Relaxed surfaces of Rh3Zn2Sb (P-3m1)

Miller indices refer to the conventional cell with roughly a = 4.4 Å, c = 5.4 Å. A slab's termination, or an adsorbate's site, needn't be the most stable one. Unless it was free, the lattice is the bulk crystal's, which may come from another functional.

A (11-20) slab (12 Rh, 4 Sb and 8 Zn atoms), relaxed in RPBE:
24
Lattice="5.4343 0 0 0 7.6544 0 0 0 20.9689" pbc="T T F"
Sb 2.717 0 6.968
Zn 0.804 2.586 7.09
Zn 4.631 5.068 7.09
Rh 0 0 7.29
Rh 3.612 2.52 7.354
Rh 1.822 5.134 7.354
Rh 1.862 1.246 9.377
Zn 4.668 1.273 9.404
Rh 0 3.827 9.399
Sb 2.717 3.827 9.41
Zn 0.766 6.381 9.404
Rh 3.573 6.409 9.377
Rh 0 0 11.57
Sb 2.717 0 11.559
Zn 0.766 2.554 11.565
Rh 3.573 2.581 11.591
Rh 1.862 5.073 11.591
Zn 4.668 5.1 11.565
Rh 1.822 1.307 13.615
Rh 3.612 6.347 13.615
Rh 0 3.827 13.679
Zn 4.631 1.241 13.878
Zn 0.804 6.413 13.878
Sb 2.717 3.827 14.001

A (11-20) slab with O added as an adsorbate (1 O, 12 Rh, 4 Sb and 8 Zn atoms), relaxed in RPBE with the first 12 atoms held:
25
Lattice="5.4343 0 0 0 7.6544 0 0 0 20.9689" pbc="T T F"
Sb 2.717 0 5.718
Zn 0.804 2.586 5.84
Zn 4.631 5.068 5.84
Rh 0 0 6.04
Rh 3.612 2.52 6.104
Rh 1.822 5.134 6.104
Rh 1.862 1.246 8.127
Rh 0 3.827 8.149
Rh 3.573 6.409 8.127
Zn 4.668 1.273 8.154
Sb 2.717 3.827 8.16
Zn 0.766 6.381 8.154
Rh 0.015 0.02 10.331
Sb 2.717 0.007 10.297
Zn 0.774 2.55 10.316
Rh 1.837 5.071 10.324
Zn 4.656 5.122 10.302
Rh 3.569 2.558 10.373
Rh 3.506 6.317 12.336
Rh 1.886 1.316 12.414
Rh 0.012 3.871 12.388
Zn 4.541 1.262 12.68
Sb 2.718 3.816 12.711
Zn 0.711 6.343 12.759
O 0.554 0.41 13.706

A (11-20) slab with O added as an adsorbate (1 O, 12 Rh, 4 Sb and 8 Zn atoms), relaxed in RPBE with the first 12 atoms held:
25
Lattice="5.4343 0 0 0 7.6544 0 0 0 20.9689" pbc="T T F"
Sb 2.717 0 5.718
Zn 0.804 2.586 5.84
Zn 4.631 5.068 5.84
Rh 0 0 6.04
Rh 3.612 2.52 6.104
Rh 1.822 5.134 6.104
Rh 1.862 1.246 8.127
Rh 0 3.827 8.149
Rh 3.573 6.409 8.127
Zn 4.668 1.273 8.154
Sb 2.717 3.827 8.16
Zn 0.766 6.381 8.154
Rh 1.862 5.057 10.338
Zn 4.627 5.132 10.316
Sb 2.701 7.644 10.279
Rh 5.407 0.032 10.35
Zn 0.785 2.538 10.351
Rh 3.576 2.568 10.351
Rh 5.403 3.866 12.397
Rh 1.88 1.101 12.484
Rh 3.367 6.367 12.48
Zn 0.618 6.365 12.591
Sb 2.68 3.779 12.7
Zn 4.827 1.363 12.795
O 3.415 0.412 13.697

A (11-20) slab with OH added as an adsorbate (1 H, 1 O, 12 Rh, 4 Sb and 8 Zn atoms), relaxed in RPBE with the first 12 atoms held:
26
Lattice="5.4343 0 0 0 7.6544 0 0 0 20.9689" pbc="T T F"
Sb 2.717 0 5.718
Zn 0.804 2.586 5.84
Zn 4.631 5.068 5.84
Rh 0 0 6.04
Rh 3.612 2.52 6.104
Rh 1.822 5.134 6.104
Rh 1.862 1.246 8.127
Rh 0 3.827 8.149
Rh 3.573 6.409 8.127
Zn 4.668 1.273 8.154
Sb 2.717 3.827 8.16
Zn 0.766 6.381 8.154
Zn 0.765 2.531 10.3
Rh 3.58 2.581 10.33
Zn 4.643 5.103 10.32
Sb 2.703 7.642 10.289
Rh 1.848 5.076 10.355
Rh 5.398 7.633 10.362
Rh 1.852 1.276 12.332
Rh 5.395 3.794 12.4
Rh 3.433 6.288 12.41
Zn 4.654 1.302 12.68
Sb 2.667 3.78 12.708
Zn 0.765 6.377 12.652
O 4.698 7.294 13.978
H 4.346 7.172 14.877

A (11-20) slab with OH added as an adsorbate (1 H, 1 O, 12 Rh, 4 Sb and 8 Zn atoms), relaxed in RPBE with the first 12 atoms held:
26
Lattice="5.4343 0 0 0 7.6544 0 0 0 20.9689" pbc="T T F"
Sb 2.717 0 5.718
Zn 0.804 2.586 5.84
Zn 4.631 5.068 5.84
Rh 0 0 6.04
Rh 3.612 2.52 6.104
Rh 1.822 5.134 6.104
Rh 1.862 1.246 8.127
Rh 0 3.827 8.149
Rh 3.573 6.409 8.127
Zn 4.668 1.273 8.154
Sb 2.717 3.827 8.16
Zn 0.766 6.381 8.154
Rh 0.052 0.004 10.335
Sb 2.727 0.01 10.297
Zn 0.797 2.549 10.335
Rh 3.565 2.582 10.346
Rh 1.853 5.08 10.346
Zn 4.673 5.11 10.301
Rh 3.664 6.394 12.316
Rh 0.046 3.87 12.417
Rh 2.025 1.324 12.472
Zn 4.722 1.308 12.516
Sb 2.762 3.879 12.703
Zn 0.775 6.391 12.791
O 1.49 0.03 14.188
H 0.778 0.423 14.721

A (11-20) slab with OH added as an adsorbate (1 H, 1 O, 12 Rh, 4 Sb and 8 Zn atoms), relaxed in RPBE with the first 12 atoms held:
26
Lattice="5.4343 0 0 0 7.6544 0 0 0 20.9689" pbc="T T F"
Sb 2.717 0 5.718
Zn 0.804 2.586 5.84
Zn 4.631 5.068 5.84
Rh 0 0 6.04
Rh 3.612 2.52 6.104
Rh 1.822 5.134 6.104
Rh 1.862 1.246 8.127
Rh 0 3.827 8.149
Rh 3.573 6.409 8.127
Zn 4.668 1.273 8.154
Sb 2.717 3.827 8.16
Zn 0.766 6.381 8.154
Zn 0.782 2.542 10.345
Rh 1.85 5.059 10.327
Zn 4.627 5.127 10.318
Sb 2.707 7.643 10.283
Rh 5.396 0.038 10.354
Rh 3.575 2.563 10.352
Rh 1.832 1.125 12.432
Rh 5.395 3.863 12.411
Rh 3.355 6.296 12.444
Zn 0.621 6.374 12.56
Zn 4.791 1.364 12.724
Sb 2.658 3.753 12.67
O 3.458 0.437 13.908
H 3.339 0.44 14.871

A (11-20) slab with OH added as an adsorbate (1 H, 1 O, 12 Rh, 4 Sb and 8 Zn atoms), relaxed in RPBE with the first 12 atoms held:
26
Lattice="5.4343 0 0 0 7.6544 0 0 0 20.9689" pbc="T T F"
Sb 2.717 0 5.718
Zn 0.804 2.586 5.84
Zn 4.631 5.068 5.84
Rh 0 0 6.04
Rh 3.612 2.52 6.104
Rh 1.822 5.134 6.104
Rh 1.862 1.246 8.127
Rh 0 3.827 8.149
Rh 3.573 6.409 8.127
Zn 4.668 1.273 8.154
Sb 2.717 3.827 8.16
Zn 0.766 6.381 8.154
Rh 0 0.001 10.335
Sb 2.717 0 10.298
Zn 0.781 2.557 10.313
Rh 3.587 2.567 10.314
Rh 1.848 5.087 10.316
Zn 4.653 5.099 10.314
Rh 1.862 1.339 12.364
Rh 5.433 3.827 12.419
Rh 3.569 6.32 12.366
Zn 4.645 1.242 12.606
Zn 0.786 6.416 12.609
Sb 2.715 3.828 12.947
O 2.792 3.883 14.995
H 1.975 3.506 15.369

A (10-12) slab (15 Rh, 5 Sb and 10 Zn atoms), relaxed in r2SCAN:
30
Lattice="4.3395 0 0 0 9.2189 0 0 0 23.2695" pbc="T T F"
Sb 0 1.573 7.085
Zn 0 7.603 7.13
Zn 0 4.695 7.336
Rh 2.17 0.1 7.449
Rh 2.17 3.03 7.427
Rh 2.17 6.158 7.471
Rh 0 0.015 9.435
Zn 2.17 4.541 9.404
Rh 0 3.102 9.492
Rh 0 6.182 9.535
Sb 2.17 7.732 9.459
Zn 2.17 1.64 9.565
Zn 0 1.477 11.526
Rh 2.17 0.027 11.635
Sb 0 4.636 11.635
Rh 2.17 6.16 11.583
Rh 2.17 3.113 11.687
Zn 0 7.795 11.744
Rh 0 3.09 13.735
Zn 2.17 7.632 13.705
Rh 0 0.038 13.834
Sb 2.17 1.54 13.81
Rh 0 6.171 13.777
Zn 2.17 4.731 13.866
Rh 2.17 3.114 15.799
Rh 2.17 6.242 15.842
Rh 2.17 9.172 15.82
Zn 0 4.577 15.934
Zn 0 1.669 16.139
Sb 0 7.699 16.184

A (11-20) slab (15 Rh, 5 Sb and 10 Zn atoms), relaxed in r2SCAN:
30
Lattice="5.3379 0 0 0 7.5163 0 0 0 23.0191" pbc="T T F"
Sb 2.669 0 6.937
Zn 0.804 2.541 7.113
Zn 4.534 4.975 7.113
Rh 0 0 7.3
Rh 3.572 2.471 7.347
Rh 1.766 5.045 7.347
Sb 2.669 3.758 9.344
Rh 1.826 1.222 9.352
Zn 4.584 1.248 9.355
Rh 0 3.758 9.399
Zn 0.753 6.268 9.355
Rh 3.512 6.294 9.352
Rh 0 0 11.51
Sb 2.669 0 11.51
Zn 0.761 2.486 11.51
Rh 3.516 2.505 11.51
Rh 1.822 5.011 11.51
Zn 4.577 5.031 11.51
Rh 0 3.758 13.62
Rh 1.826 1.222 13.667
Zn 4.584 1.248 13.664
Sb 2.669 3.758 13.675
Zn 0.753 6.268 13.664
Rh 3.512 6.294 13.667
Rh 0 0 15.719
Rh 3.572 2.471 15.672
Rh 1.766 5.045 15.672
Zn 0.804 2.541 15.906
Zn 4.534 4.975 15.906
Sb 2.669 0 16.082

A (0001) slab (9 Rh, 3 Sb and 6 Zn atoms), relaxed in r2SCAN with the first 8 atoms held:
18
Lattice="4.3395 0 0 -2.1698 3.7581 0 0 0 29.2859" pbc="T T F"
Rh 2.17 1.253 11.44
Zn 0 2.505 12.508
Rh 0 0 13.259
Zn 2.17 1.253 14.011
Rh 0 2.505 15.079
Sb 0 0 15.928
Rh 2.17 1.253 16.778
Zn 0 2.505 17.846
Zn 0 2.505 7.271
Rh 0 0 8.052
Zn 2.17 1.253 8.337
Rh 0 2.505 9.807
Sb 0 0 10.586
Rh 0 0 18.579
Zn 2.17 1.253 19.327
Rh 0 2.505 20.351
Sb 0 0 21.384
Rh 2.17 1.253 21.806

A (10-13) slab (21 Rh, 7 Sb and 14 Zn atoms), relaxed in r2SCAN with the first 16 atoms held:
42
Lattice="4.3395 0 0 2.1698 12.4742 0 0 0 25.1681" pbc="T T F"
Rh 2.17 7.965 10.529
Zn 4.34 9.419 10.673
Rh 2.17 11.008 11.102
Sb 2.17 0.03 11.334
Rh 4.34 1.525 11.565
Zn 2.17 3.115 11.995
Rh 4.34 4.568 12.138
Zn 2.17 6.022 12.281
Rh 4.34 7.611 12.71
Sb 2.17 9.107 12.942
Rh 4.34 10.603 13.174
Zn 2.17 12.192 13.603
Rh 2.17 1.172 13.746
Zn 4.34 2.625 13.889
Rh 2.17 4.215 14.318
Sb 4.34 5.71 14.55
Zn 2.169 0.921 7.28
Zn 2.17 3.819 7.442
Rh 4.339 2.359 7.511
Sb 2.169 6.891 7.891
Rh 4.34 5.401 8.047
Rh 4.339 8.263 8.492
Zn 4.339 0.162 8.747
Zn 2.169 9.887 8.681
Rh 4.339 11.369 9.02
Rh 2.17 1.936 9.569
Sb 4.339 3.456 9.762
Rh 2.17 4.946 9.97
Zn 4.34 6.523 10.378
Rh 2.17 7.218 14.733
Zn 4.34 8.783 15.12
Rh 2.17 10.221 15.325
Zn 4.34 11.684 15.467
Rh 4.339 0.828 15.896
Rh 4.339 3.8 16.257
Sb 2.17 2.325 16.356
Rh 4.34 6.877 16.79
Zn 2.169 5.419 16.879
Zn 2.17 8.26 17.178
Rh 4.34 9.816 17.34
Rh 2.17 0.172 17.743
Sb 2.17 11.268 17.878
